Relaxed point defects in NaTl3Cu2Li2In2S10 (C2)

Each is one defect in a periodic cell, named by the atoms that it adds and removes. Nearby atoms may have rearranged, and its site needn't be the most stable one. Unless it was free, the lattice is the bulk crystal's, which may come from another functional.

One Cu vacancy (Cu7In8Li8Na4S40Tl12), relaxed in r2SCAN:
79
Lattice="11.4421 0 -0.0006 5.7204 0 11.4833 -8.5806 -14.3172 -17.225" pbc="T T T"
Tl -5.675 -14.291 -14.373
Tl -0.002 -14.295 -14.355
S -4.491 -12.67 -12.866
S 1.267 -12.655 -12.837
Na -2.902 -14.285 -11.487
Na 2.903 -14.28 -11.486
Cu 0 -11.275 -11.486
S -1.267 -12.656 -10.137
S 4.495 -12.668 -10.106
S -4.38 -9.962 -10.134
S 1.329 -9.954 -10.138
Tl 2.88 -11.409 -8.651
Tl 0.002 -14.295 -8.619
Tl 5.675 -14.293 -8.598
Tl -2.899 -11.318 -8.628
Li 0.003 -8.572 -8.61
Li 5.744 -8.586 -8.642
S 1.448 -7.156 -7.223
S 7.164 -7.145 -7.226
S 1.256 -12.652 -7.077
S 7.011 -12.689 -7.066
S -1.324 -9.96 -7.076
S 4.386 -9.964 -7.101
Cu 5.728 -11.285 -5.77
Na 2.86 -14.309 -5.744
Cu -0.008 -11.284 -5.719
In 2.86 -8.566 -5.745
In -2.86 -8.543 -5.745
In 0.001 -5.789 -5.747
In 5.72 -5.789 -5.743
S -1.29 -12.688 -4.422
S 4.465 -12.652 -4.412
S 1.335 -9.965 -4.388
S 7.044 -9.959 -4.415
S 4.272 -7.156 -4.267
S -1.443 -7.146 -4.263
S 1.325 -4.359 -4.203
S 7.042 -4.351 -4.206
Tl 8.617 -11.316 -2.862
Li 5.717 -8.57 -2.88
Li 2.857 -5.743 -2.87
Li 8.577 -5.729 -2.876
Cu -0.009 -3.028 -2.879
Cu 5.717 -3.017 -2.879
Tl 2.842 -11.408 -2.838
Li -0.023 -8.586 -2.848
S 4.4 -4.367 -1.555
S 1.351 -1.663 -1.624
S 7.058 -1.667 -1.583
S 1.461 -7.167 -1.474
S 7.152 -7.145 -1.495
S 10.127 -4.37 -1.543
S 4.393 -9.953 -1.351
S 10.101 -9.964 -1.356
In 2.855 -8.571 0.043
In 8.587 -8.573 -0.05
In 0 -5.82 -0.003
In 5.722 -5.793 -0.003
Tl 2.857 -2.983 -0.012
Tl 8.587 -2.983 0.006
Na 0.001 -0.044 -0.003
S 9.98 -7.167 1.468
S 4.291 -7.143 1.489
S 1.315 -4.369 1.537
S 7.042 -4.366 1.549
S 4.383 -1.667 1.579
S 10.093 -1.662 1.618
Li 2.864 -5.728 2.87
Li 8.585 -5.744 2.865
Cu 5.725 -3.017 2.873
Cu 11.451 -3.028 2.874
S 7.049 -1.635 4.144
S 12.797 -1.636 4.111
S 4.4 -4.35 4.201
S 10.117 -4.36 4.196
Tl 8.582 -2.952 5.739
Tl 2.86 -2.937 5.739
S 10.115 -1.634 7.333
S 4.365 -1.637 7.367
